Relaxed surfaces of Ti9C2O4 (P-3c1)

Miller indices refer to the conventional cell with roughly a = 5.2 Å, c = 14.5 Å. A slab's termination, or an adsorbate's site, needn't be the most stable one. Unless it was free, the lattice is the bulk crystal's, which may come from another functional.

A (0001) slab (4 C, 8 O and 18 Ti atoms), relaxed in r2SCAN:
30
Lattice="5.2107 0 0 -2.6053 4.5126 0 0 0 29.018" pbc="T T F"
O 2.605 1.504 7.577
Ti 1.865 0.013 8.559
Ti 4.267 1.609 8.559
Ti 1.684 2.891 8.559
C 0 0 9.446
O 0 3.008 9.796
Ti 3.536 0.016 10.867
Ti 0.851 1.443 10.867
Ti 3.429 3.054 10.867
O 2.605 1.504 12.034
C 0 0 12.17
Ti 1.744 0.023 13.306
Ti 4.319 1.498 13.306
Ti 1.754 2.991 13.306
O 0 3.008 14.43
O 2.605 1.504 14.588
Ti 0.852 1.522 15.712
Ti -1.713 3.014 15.712
Ti 0.862 4.489 15.712
C 0 0 16.848
O 0 3.008 16.984
Ti -0.824 1.459 18.151
Ti 1.754 3.07 18.151
Ti -0.93 4.497 18.151
O 2.605 1.504 19.222
C 0 0 19.572
Ti 0.922 1.622 20.459
Ti -1.662 2.904 20.459
Ti 0.74 4.5 20.459
O 0 3.008 21.441

A (10-10) slab (12 C, 24 O and 54 Ti atoms), relaxed in r2SCAN:
90
Lattice="5.2107 0 0 0 14.4806 0 0 0 26.7756" pbc="T T F"
O 0.107 0.143 7.436
O 5.201 4.758 7.441
O 5.104 7.384 7.436
O 0.01 11.999 7.441
Ti 3.663 1.121 7.475
Ti 1.616 3.719 7.545
Ti 3.691 6.003 7.514
Ti 1.548 8.362 7.475
Ti 3.595 10.959 7.545
Ti 1.519 13.243 7.514
C 2.589 2.299 8.745
C 2.622 9.54 8.745
C 2.619 4.927 8.849
C 2.592 12.167 8.849
Ti 0.852 1.238 8.947
Ti 4.314 3.584 8.866
Ti 0.866 6.072 8.857
Ti 4.359 8.478 8.947
Ti 0.897 10.824 8.866
Ti 4.345 13.312 8.857
Ti 3.486 1.233 10.34
Ti 1.724 8.474 10.34
O 0.003 2.482 10.387
Ti 1.779 3.618 10.357
Ti 3.456 6.021 10.391
O 0.004 7.173 10.428
O 5.208 9.722 10.387
Ti 3.431 10.859 10.357
Ti 1.755 13.262 10.391
O 5.207 14.413 10.428
O 2.616 0.085 11.875
Ti 0.877 1.225 11.871
Ti 4.378 3.622 11.921
O 2.615 4.766 11.882
Ti 0.895 6.013 11.881
O 2.595 7.325 11.875
Ti 4.334 8.465 11.871
Ti 0.832 10.862 11.921
O 2.595 12.006 11.882
Ti 4.316 13.254 11.881
Ti 3.457 1.216 13.414
C 5.205 2.315 13.383
Ti 1.691 3.62 13.388
C 5.205 4.925 13.392
Ti 3.457 6.024 13.362
Ti 1.753 8.456 13.414
C 0.006 9.556 13.383
Ti 3.519 10.86 13.388
C 0.006 12.165 13.392
Ti 1.753 13.264 13.362
Ti 0.895 1.227 14.895
O 2.615 2.475 14.893
Ti 4.378 3.618 14.854
Ti 0.877 6.016 14.905
O 2.616 7.156 14.901
Ti 4.316 8.467 14.895
O 2.595 9.715 14.893
Ti 0.832 10.858 14.854
Ti 4.334 13.256 14.905
O 2.595 14.396 14.901
O 0.004 0.068 16.348
O 5.207 7.308 16.348
Ti 3.456 1.219 16.384
Ti 1.779 3.622 16.419
O 0.003 4.759 16.388
Ti 3.486 6.007 16.435
Ti 1.755 8.459 16.384
Ti 3.431 10.862 16.419
O 5.208 11.999 16.388
Ti 1.724 13.247 16.435
Ti 0.852 6.002 17.829
Ti 4.359 13.243 17.829
Ti 0.866 1.168 17.918
C 2.619 2.313 17.926
Ti 4.314 3.657 17.909
Ti 4.345 8.409 17.918
C 2.592 9.554 17.926
Ti 0.897 10.897 17.909
C 2.589 4.941 18.03
C 2.622 12.181 18.03
Ti 1.616 3.521 19.23
Ti 3.595 10.762 19.23
Ti 3.691 1.237 19.261
O 5.201 2.482 19.334
Ti 3.663 6.119 19.3
O 0.107 7.097 19.34
Ti 1.519 8.478 19.261
O 0.01 9.722 19.334
Ti 1.548 13.359 19.3
O 5.104 14.337 19.34

A (11-23) slab (20 C, 40 O and 90 Ti atoms), relaxed in r2SCAN:
150
Lattice="9.0251 0 0 4.5126 16.4553 0 0 0 26.1062" pbc="T T F"
O 2.974 8.515 7.506
O 10.494 13.948 7.624
C 4.45 2.992 7.667
C 4.507 15.996 8.212
O 7.498 5.058 8.268
O 1.469 5.209 8.336
O 5.963 10.558 8.289
Ti 1.434 1.013 8.385
Ti 7.621 1.087 8.423
Ti 2.822 6.802 8.37
C 9.008 10.651 8.352
Ti 7.476 11.975 8.417
Ti 10.433 12.175 8.362
O 7.542 16.163 8.354
Ti 4.439 1.203 8.468
Ti 8.99 6.53 8.514
Ti 6.057 6.561 8.462
Ti 4.557 12.069 8.543
Ti 2.95 3.793 8.631
Ti 10.547 9.213 8.616
Ti 9.035 14.732 8.609
Ti 6.044 3.638 8.675
Ti 8.992 3.685 8.73
Ti 4.465 9.12 8.667
Ti 7.478 9.2 8.721
Ti 12.064 14.634 8.673
Ti 6.034 14.67 8.716
C 4.487 7.178 9.52
O 6.038 1.723 9.584
O 7.498 7.31 9.648
O 12.005 12.685 9.607
C 9.028 1.839 9.659
O 6.051 12.788 9.693
Ti 7.53 5.329 10.58
Ti 1.49 5.351 10.578
Ti 4.488 5.385 10.553
Ti 2.992 10.82 10.563
Ti 6.016 10.792 10.58
Ti 9.04 10.838 10.555
Ti 4.563 16.315 10.559
Ti 7.59 16.322 10.6
Ti 10.52 16.313 10.584
O 3.02 3.822 10.676
O 10.506 9.329 10.695
C 9.058 14.779 10.676
O 5.978 3.936 10.789
C 4.474 9.428 10.798
O 12.053 14.907 10.775
Ti 1.536 2.384 10.931
Ti 3.005 7.895 10.906
Ti 5.954 7.904 10.94
Ti 4.539 2.392 10.984
Ti 7.49 2.4 10.963
Ti 9.028 7.869 10.981
Ti 4.493 13.38 10.964
Ti 7.57 13.389 10.951
Ti 10.582 13.383 10.992
O 1.524 0.47 11.877
C 9.021 5.928 11.872
O 2.991 6.066 11.936
O 7.532 11.427 11.87
C 4.538 0.6 11.977
O 10.531 11.556 11.964
Ti 3.003 4.154 12.811
Ti 10.529 9.604 12.814
Ti 9.058 15.113 12.814
Ti 6.034 4.137 12.875
Ti 8.992 4.142 12.893
Ti 4.532 9.603 12.859
Ti 7.469 9.606 12.864
Ti 5.991 15.087 12.885
Ti 12.089 15.083 12.879
O 7.535 2.584 13.04
O 6.001 8.089 13.034
C 4.541 13.536 13.029
O 1.49 2.734 13.067
C 8.996 8.238 13.077
O 7.536 13.685 13.072
Ti 2.991 1.181 13.231
Ti 9.058 1.176 13.213
Ti 7.546 6.686 13.221
Ti 10.474 6.69 13.227
Ti 6.069 12.167 13.243
Ti 9.006 12.17 13.247
Ti 6.022 1.164 13.295
Ti 4.48 6.661 13.292
Ti 12.034 12.169 13.292
C 4.487 4.718 14.129
O 3.007 10.217 14.143
O 7.501 4.848 14.229
O 6.005 10.346 14.237
O 10.547 15.707 14.17
C 4.516 15.845 14.234
Ti 1.535 2.918 15.143
Ti 4.486 2.926 15.122
Ti 2.956 8.39 15.114
Ti 9.045 8.393 15.142
Ti 4.51 13.904 15.125
Ti 7.489 2.934 15.175
Ti 5.968 8.385 15.155
Ti 7.584 13.869 15.167
Ti 10.532 13.878 15.201
O 3.047 1.382 15.317
O 10.51 6.866 15.331
C 9.063 12.345 15.308
O 6.006 1.496 15.43
C 4.48 6.994 15.43
O 12.057 12.445 15.411
Ti 3.018 5.46 15.522
Ti 5.947 5.452 15.507
Ti 8.974 5.458 15.547
Ti 7.522 10.981 15.526
Ti 10.546 10.954 15.543
Ti 6.007 16.445 15.526
Ti 12.048 16.422 15.528
Ti 4.497 10.935 15.551
Ti 9.05 16.388 15.553
C 9.023 3.479 16.447
O 7.487 8.985 16.413
O 2.988 3.595 16.522
O 10.558 9.088 16.499
O 6.04 14.463 16.458
C 9.05 14.595 16.586
Ti 9.058 1.632 17.376
Ti 2.981 1.68 17.431
Ti 7.504 7.103 17.39
Ti 10.499 7.139 17.434
Ti 6.06 12.573 17.385
Ti 9.073 12.653 17.44
Ti 6.076 1.525 17.476
Ti 4.502 7.042 17.497
Ti 12.016 12.561 17.49
Ti 4.586 4.115 17.638
Ti 8.981 9.704 17.563
Ti 4.548 15.243 17.592
Ti 7.48 15.212 17.644
Ti 1.404 4.231 17.683
Ti 7.592 4.305 17.722
Ti 3.104 9.598 17.745
Ti 6.061 9.798 17.689
Ti 10.716 14.971 17.736
O 7.556 0.109 17.771
O 1.528 0.26 17.839
O 5.996 5.61 17.753
C 4.53 11.122 17.754
O 7.575 11.215 17.817
C 9.031 5.777 17.894
C 4.576 2.326 18.439
O 3.043 7.825 18.482
O 10.564 13.259 18.6

A (01-14) slab (16 C, 32 O and 72 Ti atoms), relaxed in r2SCAN:
120
Lattice="5.2107 0 0 0 23.1409 0 0 0 25.9951" pbc="T T F"
Ti 3.508 6.003 7.519
Ti 1.643 17.594 7.513
Ti 1.602 2.173 7.579
C 5.102 1.405 8.2
O 0.018 16.8 8.238
O 5.158 5.332 8.277
C 0.186 12.931 8.339
Ti 0.654 7.318 8.42
O 5.202 9.204 8.386
Ti 4.528 18.866 8.431
O 0.055 20.75 8.398
Ti 4.41 3.381 8.524
Ti 4.503 11.113 8.488
Ti 0.892 14.887 8.527
Ti 0.824 22.661 8.509
O 2.634 10.445 9.023
C 2.54 6.689 9.054
C 2.662 18.174 9.057
O 2.612 21.978 9.113
Ti 3.399 0.724 9.238
O 2.596 2.704 9.2
Ti 1.737 4.671 9.194
Ti 3.482 8.559 9.243
O 2.637 14.263 9.183
Ti 3.46 16.188 9.23
Ti 1.84 12.32 9.32
Ti 1.761 20.051 9.251
Ti 4.367 13.503 10.079
Ti 0.895 1.947 10.209
Ti 4.239 5.831 10.188
Ti 0.923 9.693 10.177
Ti 0.955 17.356 10.186
Ti 4.304 21.206 10.161
Ti 1.706 6.959 11.033
Ti 3.497 18.498 11.037
Ti 3.448 3.107 11.104
O 2.612 8.901 11.141
Ti 3.51 10.827 11.062
Ti 1.739 14.662 11.105
Ti 1.718 22.359 11.106
O 2.625 1.125 11.194
C 2.548 5.002 11.153
O 2.653 12.744 11.23
C 2.66 16.542 11.157
O 2.605 20.417 11.157
O 5.194 2.379 12.001
O 5.185 6.261 11.992
C 0.003 10.143 11.987
O 5.202 13.944 11.979
O 0.016 17.801 11.989
C 5.207 21.665 11.981
Ti 4.369 0.407 12.093
Ti 0.821 4.297 12.055
Ti 4.356 8.19 12.071
Ti 0.881 12.01 12.081
Ti 4.395 15.862 12.056
Ti 0.859 19.722 12.074
Ti 1.726 17.026 12.946
Ti 1.735 1.573 13.03
Ti 3.476 5.466 12.965
Ti 1.693 9.316 12.996
Ti 3.485 13.155 13.049
Ti 3.518 20.865 12.999
Ti 4.39 2.743 13.94
Ti 0.842 6.633 13.902
Ti 4.352 10.459 13.921
Ti 0.816 14.318 13.939
Ti 4.33 18.171 13.914
Ti 0.855 21.99 13.924
O 0.025 0.779 14.004
O 0.016 4.66 13.994
C 0.004 8.516 14.014
O 5.195 12.38 14.006
O 0.009 16.237 14.016
C 5.207 20.037 14.008
C 2.663 2.038 14.842
O 2.586 5.915 14.801
O 2.606 9.763 14.839
C 2.551 13.639 14.839
O 2.558 17.436 14.765
Ti 1.763 3.933 14.891
Ti 3.493 7.822 14.889
Ti 3.472 15.518 14.89
Ti 1.701 19.354 14.933
O 2.599 21.28 14.854
Ti 3.505 0.081 14.962
Ti 1.714 11.682 14.958
Ti 0.971 1.209 15.807
Ti 4.316 5.093 15.786
Ti 0.906 8.975 15.834
Ti 4.255 12.824 15.809
Ti 4.288 20.487 15.818
Ti 0.843 16.677 15.916
Ti 3.45 10.13 16.744
Ti 3.371 17.861 16.675
Ti 3.474 2.368 16.801
O 2.615 4.336 16.795
Ti 1.811 6.316 16.757
Ti 1.751 13.992 16.765
O 2.573 15.917 16.812
Ti 1.729 21.621 16.752
C 2.671 0.351 16.941
O 2.599 8.202 16.882
C 2.549 12.007 16.938
O 2.577 19.735 16.972
Ti 0.801 3.659 17.471
Ti 4.386 7.52 17.486
Ti 4.319 15.294 17.468
Ti 0.707 19.067 17.507
O 5.156 9.431 17.597
Ti 0.683 11.315 17.565
O 0.009 20.976 17.609
Ti 4.557 22.863 17.575
O 0.053 1.708 17.718
C 5.025 17.25 17.657
C 0.109 5.635 17.795
O 5.193 13.381 17.757
Ti 3.609 4.867 18.416
Ti 1.703 1.037 18.476
Ti 3.568 12.586 18.482

A (11-23) slab (20 C, 40 O and 90 Ti atoms), relaxed in r2SCAN:
150
Lattice="9.0251 0 0 4.5126 16.4553 0 0 0 26.2406" pbc="T T F"
O 7.492 7.302 7.577
O 12.131 12.5 7.661
C 8.937 1.715 7.794
O 2.985 3.827 8.338
O 10.477 9.331 8.34
C 9.072 14.773 8.258
O 5.984 3.984 8.401
Ti 7.342 5.572 8.421
C 4.497 9.414 8.386
Ti 2.957 10.75 8.353
O 12.091 15.031 8.444
Ti 1.54 5.326 8.53
Ti 5.998 10.87 8.483
Ti 7.645 16.284 8.484
Ti 10.494 16.266 8.471
Ti 4.536 16.362 8.498
Ti 4.485 5.307 8.591
Ti 9.047 10.84 8.581
Ti 7.443 2.566 8.712
Ti 8.985 7.882 8.738
Ti 6.027 7.967 8.696
Ti 4.465 13.401 8.722
Ti 10.582 13.406 8.691
Ti 1.539 2.403 8.751
Ti 4.483 2.452 8.8
Ti 2.973 7.974 8.8
Ti 7.646 13.382 8.762
O 1.559 0.466 9.647
C 8.998 5.945 9.591
C 4.518 0.603 9.733
O 2.984 6.076 9.716
O 7.534 11.44 9.695
O 10.589 11.549 9.737
Ti 3.018 4.086 10.646
Ti 6 4.124 10.645
Ti 9.001 4.153 10.621
Ti 4.548 9.614 10.596
Ti 7.513 9.581 10.644
Ti 10.54 9.569 10.626
Ti 9.086 15.071 10.618
O 7.534 2.584 10.744
Ti 6.01 15.063 10.671
Ti 12.098 15.098 10.653
O 5.996 8.096 10.769
C 4.539 13.545 10.77
O 7.544 13.664 10.84
O 1.456 2.691 10.853
C 9.004 8.198 10.866
Ti 9.043 1.139 11.032
Ti 2.979 1.159 11.028
Ti 6.039 1.158 11.01
Ti 7.527 6.663 10.979
Ti 10.469 6.667 11.01
Ti 6.062 12.148 11.007
Ti 9.037 12.152 11.031
Ti 4.515 6.636 11.052
Ti 12.066 12.158 11.057
C 4.507 4.693 11.94
O 3.025 10.201 11.911
O 10.55 15.69 11.949
O 7.501 4.831 11.999
O 6.024 10.329 12.032
C 4.536 15.819 12.047
Ti 1.518 2.892 12.942
Ti 7.514 2.922 12.88
Ti 2.967 8.386 12.926
Ti 6.016 8.37 12.883
Ti 9.041 8.369 12.93
Ti 7.58 13.845 12.939
Ti 4.543 13.873 12.891
Ti 4.475 2.904 12.958
Ti 10.5 13.852 12.954
O 3.017 1.339 13.102
O 6.008 1.504 13.139
O 10.518 6.856 13.092
C 4.488 7.007 13.143
C 9.05 12.291 13.097
O 12.045 12.442 13.149
Ti 3.038 5.447 13.286
Ti 8.994 5.425 13.35
Ti 5.958 5.453 13.301
Ti 4.497 10.929 13.311
Ti 10.571 10.913 13.315
Ti 9.063 16.395 13.282
Ti 12.019 16.406 13.298
Ti 7.522 10.929 13.358
Ti 6.024 16.376 13.361
C 9.002 3.479 14.193
O 7.514 8.97 14.208
O 6.037 14.467 14.241
O 2.988 3.608 14.292
O 10.513 9.097 14.329
C 9.03 14.606 14.301
Ti 2.986 1.685 15.23
Ti 6.046 1.684 15.213
Ti 9.008 1.703 15.209
Ti 4.501 7.146 15.21
Ti 7.476 7.15 15.234
Ti 10.497 7.14 15.184
Ti 12.094 12.632 15.231
Ti 9.023 12.662 15.189
Ti 6.011 12.636 15.262
O 7.569 0.152 15.388
O 5.994 5.634 15.401
C 4.534 11.1 15.374
O 1.492 0.259 15.497
C 8.998 5.753 15.471
O 7.542 11.202 15.471
Ti 1.44 4.2 15.588
Ti 4.452 4.227 15.622
Ti 7.527 4.236 15.57
Ti 2.998 9.73 15.615
Ti 6.025 9.717 15.597
Ti 8.99 9.685 15.645
Ti 4.537 15.145 15.619
Ti 7.538 15.174 15.596
Ti 10.52 15.212 15.594
C 4.507 2.24 16.508
O 2.948 7.749 16.504
O 6.004 7.858 16.546
O 10.554 13.223 16.524
O 7.466 2.376 16.594
C 4.54 13.353 16.649
Ti 4.542 0.391 17.441
Ti 10.564 11.324 17.441
Ti 1.582 0.277 17.529
Ti 7.487 0.44 17.489
Ti 2.956 5.892 17.55
Ti 5.891 5.916 17.478
Ti 9.073 5.897 17.519
Ti 7.511 11.331 17.544
Ti 4.553 11.416 17.502
Ti 9.053 13.991 17.65
Ti 9.002 2.936 17.743
Ti 4.491 8.458 17.659
Ti 11.998 13.972 17.711
Ti 3.044 3.032 17.769
Ti 5.893 3.014 17.756
O 1.446 4.267 17.797
Ti 7.54 8.429 17.758
Ti 6.196 13.726 17.82
O 7.554 15.314 17.84
Ti 10.581 8.548 17.888
C 9.04 9.884 17.855
O 3.061 9.967 17.901
O 10.553 15.471 17.903
C 4.466 4.526 17.983
C 9.113 1.128 18.447
O 10.432 6.799 18.579
O 6.045 11.996 18.664

A (10-14) slab (16 C, 32 O and 72 Ti atoms), relaxed in r2SCAN:
120
Lattice="5.2107 0 0 0 23.1409 0 0 0 26.003" pbc="T T F"
O 2.406 5.043 7.436
Ti 1.614 3.206 7.54
Ti 3.568 14.71 7.517
O 2.777 16.415 7.478
Ti 3.549 6.713 7.591
C 0.072 7.652 8.204
O 5.109 11.315 8.22
O 0.062 22.908 8.249
Ti 4.466 1.558 8.356
Ti 0.762 13.072 8.351
C 5.024 19.269 8.424
Ti 0.891 5.761 8.481
Ti 4.363 9.47 8.453
Ti 4.095 17.418 8.481
Ti 0.765 21.052 8.491
C 2.688 2.431 8.99
C 2.521 13.978 9.014
Ti 1.729 0.534 9.247
Ti 3.499 4.414 9.231
Ti 1.783 8.308 9.238
O 2.595 10.205 9.209
Ti 1.745 15.947 9.218
O 2.588 21.836 9.172
Ti 3.447 12.084 9.256
Ti 3.41 20.001 9.433
O 0.005 16.777 10.045
Ti 0.942 3.267 10.119
Ti 0.843 10.937 10.139
Ti 4.273 14.835 10.102
O 0.018 1.364 10.219
O 0.01 5.143 10.171
Ti 4.335 7.097 10.184
O 5.179 12.914 10.202
Ti 0.83 18.722 10.153
Ti 4.349 22.537 10.17
Ti 1.758 13.665 11.038
Ti 3.441 2.11 11.051
Ti 1.721 5.963 11.133
O 2.622 7.835 11.075
C 2.571 15.632 11.133
Ti 3.465 17.519 11.108
C 2.617 4.074 11.151
Ti 3.485 9.795 11.155
O 2.547 19.382 11.168
Ti 1.707 21.369 11.151
Ti 4.361 4.786 12.027
C 0.02 10.495 11.983
Ti 0.813 16.358 11.986
C 5.189 22.092 12.014
Ti 0.828 0.904 12.077
O 5.208 6.777 12.123
Ti 0.913 8.641 12.085
Ti 4.378 12.451 12.057
O 5.19 18.328 12.149
Ti 4.293 20.237 12.098
O 2.606 1.657 12.922
O 2.605 13.203 12.901
Ti 3.486 15.146 12.941
Ti 1.753 3.599 12.98
Ti 3.458 7.484 13.023
Ti 1.711 11.315 12.976
Ti 3.5 22.909 13.027
O 2.605 9.426 13.081
Ti 1.725 19.078 13.062
O 2.605 21.021 13.102
Ti 4.298 2.441 13.918
O 0.003 4.306 13.88
Ti 4.383 10.179 13.926
Ti 0.917 13.987 13.905
O 0.02 15.896 13.854
Ti 0.832 21.773 13.946
C 5.191 0.588 14.02
Ti 0.85 6.297 13.976
C 0.022 12.131 13.989
Ti 4.398 17.865 14.017
Ti 1.726 1.288 14.848
O 2.664 14.841 14.835
O 2.589 3.248 14.928
Ti 3.49 5.12 14.87
C 2.593 7.008 14.852
Ti 3.503 12.855 14.852
Ti 1.746 16.705 14.895
C 2.64 18.592 14.87
Ti 1.77 8.973 14.952
Ti 3.453 20.558 14.965
Ti 0.876 3.986 15.819
O 5.201 5.94 15.832
O 5.193 9.719 15.784
Ti 0.862 11.687 15.833
O 0.032 21.31 15.801
Ti 4.367 0.146 15.864
Ti 4.269 7.816 15.884
Ti 4.381 15.502 15.85
Ti 0.937 19.388 15.901
O 5.205 17.447 15.958
Ti 1.801 14.223 16.57
Ti 1.764 22.14 16.747
O 2.615 0.878 16.794
Ti 3.428 2.775 16.765
Ti 1.712 6.669 16.772
Ti 3.482 10.549 16.756
O 2.622 12.388 16.831
Ti 3.465 18.277 16.786
C 2.523 8.651 17.013
C 2.69 20.246 16.989
Ti 4.319 5.322 17.522
Ti 4.446 13.171 17.512
Ti 1.116 16.806 17.522
Ti 0.847 1.613 17.55
Ti 0.745 9.525 17.647
C 0.187 14.955 17.579
Ti 4.448 21.152 17.652
C 5.139 3.431 17.799
O 5.149 11.316 17.754
O 0.102 22.909 17.783
Ti 1.662 4.369 18.412
Ti 3.596 7.877 18.463
O 2.433 17.808 18.525
Ti 1.642 19.514 18.486
O 2.805 6.04 18.567

A (01-15) slab (20 C, 40 O and 90 Ti atoms), relaxed in r2SCAN with the first 70 atoms held:
150
Lattice="5.2107 0 0 -2.6053 26.8099 0 0 0 28.8979" pbc="T T F"
O 2.605 1.222 11.674
Ti 4.366 8.32 11.831
Ti 1.713 17.228 11.799
Ti -0.856 26.134 11.807
O 0 6.4 11.961
O 0 24.208 12.062
Ti 0.856 4.474 12.216
Ti 3.498 13.38 12.225
Ti 0.845 22.288 12.192
O 0 2.576 12.349
C 0 20.354 12.498
Ti 4.354 0.625 12.642
Ti 1.689 9.551 12.621
Ti -0.856 18.476 12.6
C 2.605 25.558 12.744
O 0 16.526 12.892
Ti 3.498 5.722 13.017
Ti 0.856 14.628 13.026
Ti -1.761 23.623 13.049
O 2.605 21.704 13.18
O 0 12.702 13.281
Ti 1.713 1.874 13.443
Ti -0.845 10.782 13.411
Ti 1.749 19.777 13.435
O 2.605 17.88 13.568
C 0 8.848 13.717
Ti 0.856 6.97 13.818
Ti 0.916 24.855 13.84
Ti 3.462 15.929 13.861
C 2.605 14.052 13.963
O 0 5.02 14.111
Ti 4.354 3.122 14.244
Ti -0.893 21.026 14.236
Ti 1.761 12.117 14.268
O 2.605 10.197 14.398
O 0 1.196 14.5
Ti -1.761 26.086 14.63
Ti 3.462 8.271 14.654
Ti 0.893 17.177 14.662
O 2.605 6.373 14.787
C 2.605 24.151 14.935
Ti 1.749 22.274 15.037
Ti 1.749 4.423 15.08
Ti -0.916 13.348 15.058
C 2.605 2.546 15.181
O 2.605 20.324 15.33
Ti 3.45 0.611 15.487
Ti 0.893 9.519 15.455
Ti -1.749 18.426 15.463
O 0 25.501 15.617
O 2.605 16.5 15.718
Ti 1.761 14.58 15.848
Ti 4.318 5.671 15.881
Ti -0.856 23.575 15.872
O 0 21.677 16.005
C 2.605 12.645 16.154
Ti 0.916 1.842 16.277
Ti 3.462 10.768 16.256
Ti 0.856 19.727 16.298
C 0 17.849 16.4
O 2.605 8.817 16.548
Ti 1.749 6.92 16.682
Ti -0.845 15.915 16.705
Ti 1.713 24.823 16.673
O 0 13.995 16.836
O 2.605 4.993 16.937
Ti 3.45 3.074 17.067
Ti 0.856 12.069 17.091
Ti -1.713 20.975 17.099
O 0 10.171 17.224
Ti 3.491 5.636 7.517
Ti 1.618 1.869 7.976
Ti 0.689 6.933 8.198
O 0.117 8.776 8.241
O -0.043 5.028 8.349
C -0.098 1.174 8.669
Ti 4.422 3.166 8.791
Ti -0.903 21 8.758
C 2.547 6.529 8.989
Ti 3.651 8.33 9.058
Ti 0.995 17.18 9.181
Ti -1.774 26.15 9.177
Ti 1.763 4.503 9.342
O 2.66 24.26 9.274
O 2.615 2.571 9.538
Ti 1.941 22.391 9.514
O 2.646 20.397 9.57
Ti 3.411 0.612 9.779
Ti 0.937 9.531 9.848
C 2.71 16.483 9.873
O 0.014 25.541 9.86
Ti 3.398 18.483 9.995
Ti 4.267 5.791 10.188
C 0.064 21.795 10.241
Ti -0.845 23.66 10.205
Ti 1.777 14.645 10.392
O 2.564 12.764 10.471
Ti 0.894 1.942 10.611
Ti 3.307 10.924 10.633
Ti 0.856 19.83 10.573
O -0.003 17.881 10.745
Ti 1.733 6.974 10.943
O 2.604 8.898 10.851
Ti -0.803 15.92 10.989
Ti 1.706 24.896 10.993
O -0.01 14.03 11.079
C 2.585 5.06 11.252
Ti 3.454 3.169 11.397
Ti 0.867 12.148 11.445
Ti -1.668 21.085 11.427
C -0.049 10.293 11.47
C 2.642 1.072 17.422
Ti 4.335 8.238 17.5
Ti 1.684 17.131 17.462
Ti -0.912 26.017 17.453
C 0.009 6.352 17.631
Ti 0.792 22.274 17.82
Ti 0.85 4.432 17.947
Ti 3.521 13.304 17.894
O -0.025 24.167 17.876
O 0.006 2.509 18.071
O -0.008 20.328 18.153
Ti 4.481 0.544 18.287
Ti -0.821 18.395 18.284
Ti 1.735 9.507 18.376
O 2.612 25.477 18.425
Ti -1.894 23.549 18.477
Ti 3.52 5.643 18.695
Ti 0.881 14.534 18.691
C -0.027 16.43 18.655
C 2.466 21.733 18.801
Ti 1.742 19.782 18.853
Ti -0.789 10.775 19.044
Ti 1.707 1.888 19.061
O 0.023 12.667 19.094
O 2.621 17.899 19.34
O -0.003 8.845 19.372
Ti 3.317 15.846 19.375
Ti 0.801 6.944 19.507
O 2.595 13.985 19.61
Ti 1.884 12.066 19.709
Ti 4.136 3.108 19.871
C 0.019 4.935 19.88
Ti 3.456 8.303 20.087
C 2.754 10.269 20.057
Ti 0.984 17.192 20.137
O 2.587 6.476 20.568
O 2.444 2.697 20.678
Ti 1.855 4.529 20.692
Ti 4.255 5.758 21.368
